Relaxed structures: Fm-3m BaO(100) on R-3c LaAlO3(01-12)

2 cells of BaO(100) on 1 of LaAlO3(01-12), with [010] along [01-1-1]; the film is strained by −3.0% and −3.2% in the plane and +2.5% along its normal. The learned potential PET-MAD placed the film on the substrate, for up to three pairs of terminations. DFT then relaxed up to 6 Å on each side of the interface, with the rest of the substrate held and the rest of the film rigid, and the same atoms of each slab alone.

The interface (10 Al, 14 Ba, 10 La and 44 O atoms), relaxed in r2SCAN+rVV10:
78
Lattice="5.3394 0 0 0 5.3496 0 0 0 51.84" pbc="T T F"
O 5.307 0.325 6.53
La 5.307 2.429 6.802
O 1.272 3.896 8.323
O 3.967 3.921 8.313
Al 5.299 5.266 8.322
O 1.316 1.389 8.563
O 3.975 1.41 8.566
Al 2.634 2.71 8.647
La 2.624 0.03 10.262
O 5.309 5.194 10.294
La 5.296 2.684 10.387
O 2.642 2.849 10.415
O 3.899 1.262 12.135
O 1.229 1.413 12.135
Al 5.309 0 12.242
Al 2.639 2.675 12.242
O 4.049 3.937 12.348
O 1.38 4.087 12.348
La 2.644 0 14.131
O 5.314 0.15 14.131
O 2.644 2.524 14.131
La 5.314 2.675 14.131
O 1.239 3.937 15.914
O 3.909 4.087 15.914
Al 5.319 0 16.021
Al 2.649 2.675 16.021
O 1.39 1.262 16.127
O 4.06 1.413 16.127
La 2.654 0 17.91
La 5.324 2.675 17.91
O 2.654 2.825 17.91
O 5.324 5.199 17.91
O 3.919 1.262 19.694
O 1.249 1.413 19.694
Al 5.328 0.003 19.813
Al 2.659 2.677 19.777
O 4.066 3.947 19.907
O 1.395 4.094 19.921
O 2.662 2.518 21.623
O 5.324 0.146 21.749
La 0.001 2.675 21.655
La 2.671 5.337 21.787
Al 2.666 2.658 23.39
O 1.333 3.955 23.49
O 3.981 3.968 23.499
Al 5.335 0.033 23.715
O 1.339 1.421 23.707
O 4.006 1.435 23.706
La 5.336 2.765 25.236
O 5.336 5.14 25.538
O 5.329 2.657 27.663
Ba 5.33 0.001 28.002
Ba 2.66 2.677 28.276
O 2.659 5.344 28.582
O 2.659 2.672 30.879
Ba 2.659 5.345 31.113
Ba 5.329 2.668 31.18
O 5.328 5.336 31.337
Ba 2.659 2.668 33.993
O 5.329 2.668 33.993
O 2.659 5.343 33.993
Ba 5.329 5.343 33.993
O 2.659 2.668 36.82
Ba 5.329 2.668 36.82
Ba 2.659 5.343 36.82
O 5.329 5.343 36.82
Ba 2.659 2.668 39.647
O 5.329 2.668 39.647
O 2.659 5.343 39.647
Ba 5.329 5.343 39.647
Ba 5.328 2.669 42.49
Ba 2.658 5.344 42.49
O 2.654 2.669 42.555
O 5.324 5.344 42.555
O 5.327 2.659 45.122
O 2.657 5.333 45.122
Ba 2.659 2.666 45.302
Ba 5.329 5.34 45.302

The strained slab of Fm-3m BaO(100) alone (14 Ba and 14 O atoms), relaxed in r2SCAN+rVV10:
28
Lattice="5.3394 0 0 0 5.3496 0 0 0 30.24" pbc="T T F"
Ba 2.654 2.666 6.653
Ba 5.324 5.34 6.652
O 5.323 2.663 6.821
O 2.654 5.34 6.821
O 2.654 2.666 9.352
O 5.323 5.341 9.352
Ba 5.324 2.666 9.457
Ba 2.654 5.341 9.457
Ba 2.657 2.669 12.297
O 5.326 2.669 12.297
O 2.657 5.344 12.297
Ba 5.326 5.344 12.297
O 2.657 2.669 15.124
Ba 5.326 2.669 15.124
Ba 2.657 5.344 15.124
O 5.326 5.344 15.124
Ba 2.657 2.669 17.951
O 5.326 2.669 17.951
O 2.657 5.344 17.951
Ba 5.326 5.344 17.951
Ba 5.326 2.669 20.793
Ba 2.656 5.344 20.793
O 2.652 2.67 20.859
O 5.322 5.345 20.859
O 5.325 2.659 23.426
O 2.655 5.334 23.426
Ba 2.657 2.666 23.606
Ba 5.327 5.341 23.606
